Relaxed structures from a DFT study of a Si dangling bond (backed by three Si, a model of the Pb1 centre) near the interface of SiO2 on Si(001)

They can include metastable forms and reference structures, such as a clean host or a free molecule. Learned potentials proposed many of the starting structures, and made any amorphous part.

A reaction's end (H9NO86Si166), relaxed in HSE06:
262
Lattice="12.1738 0 0 0 12.1738 0 -0.3008 0.1299 29.8115" pbc="T T T"
O 5.985 6.095 0.15
O 0.94 8.333 0.069
O 3.869 1.371 0.247
Si 9.397 11.258 0.156
Si 2.443 8.953 0.412
Si 2.31 0.928 0.566
O 10.508 10.19 0.614
Si 5.343 1.913 0.748
Si 4.491 5.564 0.654
Si 7.469 6.641 0.721
Si 11.704 7.695 0.694
Si 7.132 10.576 0.718
Si 11.953 3.937 0.806
O 9.83 0.426 0.934
Si 9.61 3.358 0.977
Si 2.357 10.983 1.706
Si 3.53 7.356 1.837
Si 6.158 0.093 2.011
Si 1.16 2.437 1.981
Si 12.116 5.894 2.043
Si 7.234 8.602 2.004
Si 10.945 9.446 2.018
Si 4.847 3.747 2.085
Si 8.437 5.014 2.101
Si 9.682 1.421 2.225
Si 0.569 10.416 3.222
Si 4.2 11.561 3.183
Si 2.955 3.145 3.344
Si 1.792 6.659 3.292
Si 5.336 8.013 3.271
Si 6.66 4.297 3.442
Si 10.272 5.575 3.449
Si 9.067 9.1 3.396
Si 7.856 0.707 3.486
Si 11.613 1.77 3.456
Si 3.569 1.222 4.589
Si 1.164 8.552 4.592
Si 10.899 3.67 4.709
Si 2.388 4.924 4.743
Si 6.003 6.187 4.671
Si 4.771 9.806 4.663
Si 8.468 10.972 4.716
Si 7.231 2.498 4.822
Si 9.678 7.355 4.821
Si -0.021 12.115 4.756
Si 1.803 0.619 6.045
Si 5.354 1.837 6.042
Si 2.959 9.16 6.015
Si 6.613 10.374 6.041
Si 9.09 3.082 6.105
Si 0.541 4.306 6.061
Si 4.218 5.533 6.067
Si 7.813 6.74 6.09
Si 11.554 7.981 6.06
Si 10.289 11.563 6.081
Si 9.687 1.235 7.42
Si 1.161 2.462 7.388
Si 4.793 3.678 7.4
Si 8.447 4.909 7.436
Si -0.053 6.133 7.411
Si 3.587 7.354 7.408
Si 7.22 8.565 7.435
Si 2.375 10.973 7.406
Si 6.001 12.2 7.401
Si 10.902 9.763 7.45
Si 7.838 0.641 8.75
Si 11.511 1.864 8.76
Si 2.973 3.081 8.756
Si 6.616 4.273 8.773
Si 10.288 5.526 8.766
Si 1.769 6.725 8.767
Si 5.406 7.94 8.791
Si 9.059 9.148 8.791
Si 0.55 10.402 8.782
Si 4.188 11.579 8.767
Si -0.063 0.06 10.132
Si 3.573 1.249 10.106
Si 7.244 2.46 10.126
Si 10.909 3.696 10.119
Si 2.386 4.899 10.126
Si 6.001 6.092 10.146
Si 9.65 7.306 10.148
Si 1.135 8.549 10.105
Si 4.796 9.768 10.13
Si 8.447 11 10.112
Si 2.958 9.137 11.45
Si 1.756 0.665 11.492
Si 5.402 1.847 11.455
Si 9.073 3.104 11.473
Si 0.579 4.277 11.48
Si 4.181 5.495 11.528
Si 7.828 6.676 11.517
Si 11.489 7.927 11.466
Si 6.621 10.399 11.469
Si 10.269 11.63 11.463
Si 9.686 1.298 12.826
Si -0.026 6.101 12.813
Si 7.196 8.549 12.788
Si 10.839 9.768 12.768
Si 2.338 10.96 12.769
Si 6.005 12.224 12.832
Si 1.193 2.484 12.899
Si 4.812 3.637 12.854
Si 8.453 4.862 12.924
Si 3.539 7.346 12.857
Si 8.996 9.201 14.115
Si 0.506 10.32 14.087
Si 4.146 11.553 14.125
Si 7.835 0.749 14.164
Si 11.501 1.9 14.212
Si 10.363 5.508 14.185
Si 1.743 6.694 14.249
Si 5.38 7.979 14.161
Si 3.056 3.012 14.29
Si 6.582 4.222 14.28
Si 9.724 7.402 15.423
Si 8.376 11.066 15.435
Si -0.096 12.147 15.412
Si 5.978 6.162 15.482
Si 4.778 9.784 15.537
Si 3.593 1.096 15.62
Si 10.925 3.707 15.634
Si 2.504 4.89 15.602
Si 1.056 8.541 15.554
Si 7.148 2.389 15.747
Si 7.945 6.594 16.635
Si 10.289 11.429 16.719
Si 1.78 0.094 16.796
Si 2.839 9.35 16.809
Si 6.441 10.926 16.764
Si 8.885 3.557 16.879
Si 0.682 4.312 16.926
Si 11.254 8.453 16.877
Si 5.536 1.039 16.991
Si 4.31 5.567 17.006
O 8.296 5.069 17.11
O 10.745 9.949 17.244
O 2.332 10.816 17.31
O 0.39 5.761 17.605
H 4.8 4.343 17.706
H 10.049 0.136 17.891
O 7.847 7.63 17.89
O 3.082 8.415 18.145
O 1.263 0.753 18.19
O 1.048 3.333 18.179
O 6.875 10.153 18.159
O 9.209 3.109 18.421
O 11.34 7.83 18.382
Si 4.149 7.291 18.642
Si 11.698 6.334 18.837
Si 7.027 8.673 18.798
Si 1.579 2.077 19.038
O 10.359 5.462 18.993
O 5.543 8.06 18.952
Si 4.598 1.325 19.196
O 3.189 2.171 19.235
Si 9.656 4.143 19.593
O 4.313 12.003 19.795
O 3.72 6.705 20.118
O 5.618 2.104 20.184
O 0.402 6.322 20.17
O 7.829 8.814 20.188
O 0.769 1.958 20.434
O 10.747 3.39 20.475
O 8.399 4.631 20.452
H 2.126 10.979 20.585
O 6.071 5.719 20.804
Si 3.453 11.378 21.045
O 10.57 0.855 21.14
O 7.985 1.451 21.095
H 2.395 7.926 21.081
O 8.7 11.133 21.126
Si 11.52 2.176 21.169
Si 4.697 6.345 21.381
Si 6.534 2.011 21.511
Si 7.259 4.909 21.534
Si 8.112 9.682 21.52
Si 9.095 0.421 21.658
Si 0.527 6.924 21.657
O 1.711 8.013 21.75
O 4.209 10.102 21.686
O 6.706 3.501 22.108
O 11.317 7.635 22.059
O 3.328 0.351 22.184
O 5.034 7.689 22.197
O 3.994 5.225 22.303
O 6.717 9.787 22.313
O 9.193 9.016 22.494
O 5.836 1.067 22.637
O 0.767 5.651 22.624
Si 5.225 9.244 22.585
O 11.755 2.637 22.699
O 7.755 5.802 22.789
Si 4.308 1.129 23.197
O 3.878 2.678 23.169
O 9.964 4.572 23.204
Si 10.378 8.222 23.215
O 9.013 0.5 23.275
Si 3.866 4.227 23.568
Si 10.985 3.493 23.832
Si 8.944 5.635 23.872
O 9.713 7.031 24.093
Si 1.058 5.278 24.157
O 11.262 9.135 24.222
O 4.972 9.41 24.183
O 2.452 4.505 24.278
O 11.296 0.245 24.451
Si 9.843 0.922 24.585
O 4.203 0.435 24.663
O 10.068 2.512 24.722
O -0.091 4.279 24.716
O 5.033 4.512 24.659
O 1.653 12.008 24.936
O 1.084 6.632 25.014
O 4.797 7.042 25.156
O 8.406 5.106 25.29
Si 5.403 8.505 25.456
O 7.022 8.523 25.647
Si 0.193 12.15 25.612
Si 3.037 12.274 25.734
Si 11.162 9.357 25.83
O 9.121 0.432 25.919
Si 4.939 5.597 25.855
O 9.572 9.393 26.1
O 11.905 10.735 26.285
O 2.228 8.494 26.429
Si 1.091 7.347 26.455
O 0.282 1.284 26.609
O 11.846 8.116 26.632
Si 8.063 9.28 26.637
O 2.858 1.401 26.692
O 6.276 5.716 26.739
O 3.211 10.992 26.7
Si 7.755 5.074 26.762
O 3.678 5.208 26.765
O 7.491 10.788 26.822
O 4.75 8.991 26.862
H 5.39 0.361 27.156
O 7.477 3.554 27.218
Si 3.237 9.467 27.221
Si 8.386 12.077 27.23
H 4.866 0.726 27.532
Si 1.534 1.921 27.469
O 1.738 3.542 27.637
O 1.392 6.196 27.572
Si 2.48 4.996 27.817
O 8.71 5.908 27.776
O 7.484 1.056 27.881
O 8.142 8.492 28.047
O 9.409 11.601 28.38
Si 7.377 2.55 28.471
H 5.817 9.618 28.689
H 5.453 11.217 28.682
Si 8.719 7.174 28.819
O 2.892 9.347 28.791
O 1.317 1.211 28.908
H -0.146 4.31 29.203
O 5.974 2.566 29.299
O 3.175 5.174 29.273
N 5.704 10.435 29.267
O 8.623 2.962 29.392
O 10.234 7.459 29.379
